Relaxed crystal structures

Mg2TaN2 (P63/mmc), relaxed in r2SCAN+rVV10:
{"group": "P6_3/mmc", "cell": {"a": 3.032, "c": 15.615}, "sites": [["Mg", "4f", "1/3", "2/3", 0.5896], ["Ta", "2b", 0, 0, 0.25], ["N", "4f", "1/3", "2/3", 0.1653]]}

LuMg2N2 (P-3m1), relaxed in r2SCAN+rVV10:
{"group": "P-3m1", "cell": {"a": 3.273, "c": 7.946}, "sites": [["Mg", "2d", "1/3", "2/3", 0.3016], ["Lu", "1a", 0, 0, 0], ["N", "2d", "1/3", "2/3", 0.8263]]}

Mg2HfN2 (R-3m), relaxed in r2SCAN+rVV10:
{"group": "R-3m", "cell": {"a": 3.174, "c": 22.984}, "sites": [["Mg", "6c", 0, 0, 0.223], ["Hf", "3a", 0, 0, 0], ["N", "6c", 0, 0, 0.387]]}

Mg2TaN2 (R-3m), relaxed in r2SCAN+rVV10:
{"group": "R-3m", "cell": {"a": 3.055, "c": 23.121}, "sites": [["Mg", "6c", 0, 0, 0.2231], ["Ta", "3a", 0, 0, 0], ["N", "6c", 0, 0, 0.3885]]}

Mg2HfN2 (P-3m1), relaxed in r2SCAN+rVV10:
{"group": "P-3m1", "cell": {"a": 3.17, "c": 15.317}, "sites": [["Mg", "1a", 0, 0, 0], ["Mg", "1b", 0, 0, 0.5], ["Mg", "2d", "1/3", "2/3", 0.3308], ["Hf", "2d", "1/3", "2/3", 0.8344], ["N", "2d", "1/3", "2/3", 0.0871], ["N", "2c", 0, 0, 0.2483]]}

Mg2HfN2 (R-3m), relaxed in r2SCAN+rVV10:
{"group": "R-3m", "cell": {"a": 3.174, "c": 45.964}, "sites": [["Mg", "3a", 0, 0, 0], ["Mg", "3b", 0, 0, 0.5], ["Mg", "6c", 0, 0, 0.2229], ["Hf", "6c", 0, 0, 0.3886], ["N", "6c", 0, 0, 0.3043], ["N", "6c", 0, 0, 0.0825]]}

LaBe2N2 (I4/mcm), relaxed in r2SCAN+rVV10:
{"group": "I4/mcm", "cell": {"a": 5.543, "c": 7.667}, "sites": [["La", "4a", 0, 0, 0.25], ["Be", "8h", 0.3755, 0.8755, 0], ["N", "8h", 0.1727, 0.6727, 0]]}

LaBe2N2 (P4/mbm), relaxed in r2SCAN+rVV10:
{"group": "P4/mbm", "cell": {"a": 5.554, "c": 3.798}, "sites": [["La", "2a", 0, 0, 0], ["Be", "4h", 0.1249, 0.6249, 0.5], ["N", "4h", 0.3284, 0.8284, 0.5]]}

Ca2HfN2 (R-3m), relaxed in r2SCAN+rVV10:
{"group": "R-3m", "cell": {"a": 3.316, "c": 26.533}, "sites": [["Ca", "6c", 0, 0, 0.2319], ["Hf", "3a", 0, 0, 0], ["N", "6c", 0, 0, 0.3791]]}

Mg2HfN2 (P63mc), relaxed in r2SCAN+rVV10:
{"group": "P6_3mc", "cell": {"a": 3.169, "c": 15.364}, "sites": [["Mg", "2a", 0, 0, 0.0848], ["Mg", "2b", "1/3", "2/3", 0.9156], ["Hf", "2b", "1/3", "2/3", 0.2505], ["N", "2a", 0, 0, 0.3314], ["N", "2b", "1/3", "2/3", 0.6704]]}
